Relaxed surfaces of NiCl2WSe2 (P3m1)

Miller indices refer to the conventional cell with roughly a = 3.3 Å, c = 12.4 Å. A slab's termination, or an adsorbate's site, needn't be the most stable one. Unless it was free, the lattice is the bulk crystal's, which may come from another functional.

A (0001) slab (2 Cl, 1 Ni, 2 Se and 1 W atoms, net moment 2 μB), relaxed in r2SCAN+rVV10 with the first 2 atoms held:
6
Lattice="3.3529 0 0 -1.6765 2.9037 0 0 0 23.9531" pbc="T T F"
Cl 0 1.936 10.084
Se 0 0 13.291
Cl 1.676 0.968 7.367
Ni 0 0 8.726
W 0 1.936 14.937
Se 0 0 16.583

A (11-20) slab (14 Cl, 7 Ni, 14 Se and 7 W atoms, net moment 13.6 μB), relaxed in r2SCAN+rVV10:
42
Lattice="5.8075 0 0 0 12.4419 0 0 0 24.7988" pbc="T T F"
Cl 4.745 1.25 7.126
Cl 1.112 11.213 7.122
Se 2.917 4.402 7.271
Se 2.933 8.023 7.263
Ni 2.931 0.006 7.442
W 4.279 6.207 7.927
Ni 0.026 0.006 8.837
Cl 1.923 1.396 8.985
W 1.889 6.219 9.012
Cl 3.939 11.055 8.981
Se 0.069 4.516 9.068
Se 0.068 7.917 9.055
Ni 2.931 0.005 10.673
Cl 4.866 1.326 10.657
Se 2.924 4.619 10.733
W 4.948 6.222 10.745
Se 2.923 7.824 10.728
Cl 0.997 11.126 10.656
Ni 0.028 0.005 12.399
Cl 1.971 1.352 12.399
Se 0.018 4.521 12.399
W 1.9 6.224 12.399
Se 0.019 7.925 12.399
Cl 3.892 11.101 12.399
Ni 2.931 0.005 14.126
Cl 4.866 1.326 14.141
Se 2.924 4.619 14.066
W 4.948 6.222 14.054
Se 2.923 7.824 14.071
Cl 0.997 11.126 14.142
Se 0.069 4.516 15.731
Se 0.068 7.917 15.744
Cl 1.923 1.396 15.814
W 1.889 6.219 15.787
Cl 3.939 11.055 15.818
Ni 0.026 0.006 15.961
W 4.279 6.207 16.872
Ni 2.931 0.006 17.357
Se 2.917 4.402 17.527
Se 2.933 8.023 17.535
Cl 4.745 1.25 17.673
Cl 1.112 11.213 17.677

A (01-15) slab (12 Cl, 6 Ni, 12 Se and 6 W atoms, net moment 11.5 μB), relaxed in r2SCAN+rVV10 with the first 12 atoms held:
36
Lattice="3.3529 0 0 -1.6765 19.1204 0 0 0 24.9888" pbc="T T F"
Cl 1.676 1.622 11.149
W 1.676 9.189 11.243
Se 1.676 11.73 11.253
Ni 0 0.004 11.549
Se 0 7.383 11.863
Cl 0 17.506 11.95
Cl 0 3.826 13.038
W 0 11.394 13.132
Se 0 13.935 13.142
Ni 1.676 2.209 13.439
Cl 0 0.59 13.84
Se 1.676 9.588 13.753
Se 0 3.338 7.063
Cl 0 16.088 7.338
Se 1.676 7.412 7.445
W 1.676 4.997 7.718
Cl 0 12.913 7.843
Ni 1.676 14.463 7.844
Cl 1.676 18.436 9.248
W 0 7.032 9.36
Se 0 9.561 9.371
Ni 0 16.805 9.641
Se 1.676 5.175 10.081
Cl 1.676 15.187 10.075
Cl 1.676 6.143 14.922
W 1.676 13.553 15.003
Se 1.676 16.153 14.98
Ni 0 4.526 15.355
Se 0 11.753 15.635
Cl 1.676 2.896 15.739
W 0 15.615 16.769
Ni 1.676 6.862 17.155
Cl 0 8.41 17.151
Se 1.676 13.922 17.576
Cl 0 5.235 17.657
Se 0 17.352 18.209

A (01-13) slab (20 Cl, 10 Ni, 20 Se and 10 W atoms, net moment 18 μB), relaxed in r2SCAN+rVV10 with the first 24 atoms held:
60
Lattice="6.7059 0 0 -1.6765 15.1883 0 0 0 26.6333" pbc="T T F"
W 0 7.312 11.485
W 3.353 7.312 11.485
Se 1.676 5.409 11.637
Se 5.029 5.409 11.637
Ni 0 0.005 11.875
Ni 3.353 0.005 11.875
Cl 1.676 1.671 11.89
Cl 5.029 1.671 11.89
Cl 0 13.526 11.861
Cl 3.353 13.526 11.861
Se 0 9.771 12.127
Se 3.353 9.771 12.127
W 1.676 8.978 13.864
W 5.029 8.978 13.864
Se 0 7.074 14.015
Se 3.353 7.074 14.015
Cl 0 0.003 14.24
Cl 3.353 0.003 14.24
Ni 1.676 1.67 14.254
Ni 5.029 1.67 14.254
Cl 0 3.337 14.269
Cl 3.353 3.337 14.269
Se 1.676 11.436 14.506
Se 5.029 11.436 14.506
Se 0 6.539 7.433
Se 3.353 4.723 7.841
Cl 1.677 11.882 9.148
W 1.586 5.735 9.172
W 5.12 5.735 9.172
Cl 5.029 11.88 9.151
Se 0 3.819 9.293
Cl 1.676 15.09 9.447
Cl 5.03 15.086 9.448
Ni 0 13.386 9.525
Ni 3.353 13.386 9.525
Se 1.685 8.158 9.758
Se 5.021 8.158 9.757
W 0 10.648 16.233
W 3.353 10.644 16.257
Se 1.647 8.735 16.38
Se 5.059 8.735 16.38
Se 3.353 13.161 16.605
Cl 5.03 1.747 16.657
Cl 1.676 1.753 16.656
Ni 0 3.429 16.685
Ni 3.352 3.428 16.686
Cl 1.677 5.101 16.681
Cl 5.028 5.099 16.682
Se 0 13.151 17.017
W 1.95 12.15 18.382
W 4.756 12.15 18.382
Se 3.353 10.128 18.74
Se 0 10.522 18.851
Ni 1.673 5.212 19.028
Ni 5.032 5.212 19.029
Cl -0.001 3.515 19.099
Cl 3.352 3.51 19.096
Cl -0.001 6.722 19.405
Cl 3.352 6.697 19.448
Se 3.353 13.329 20.026
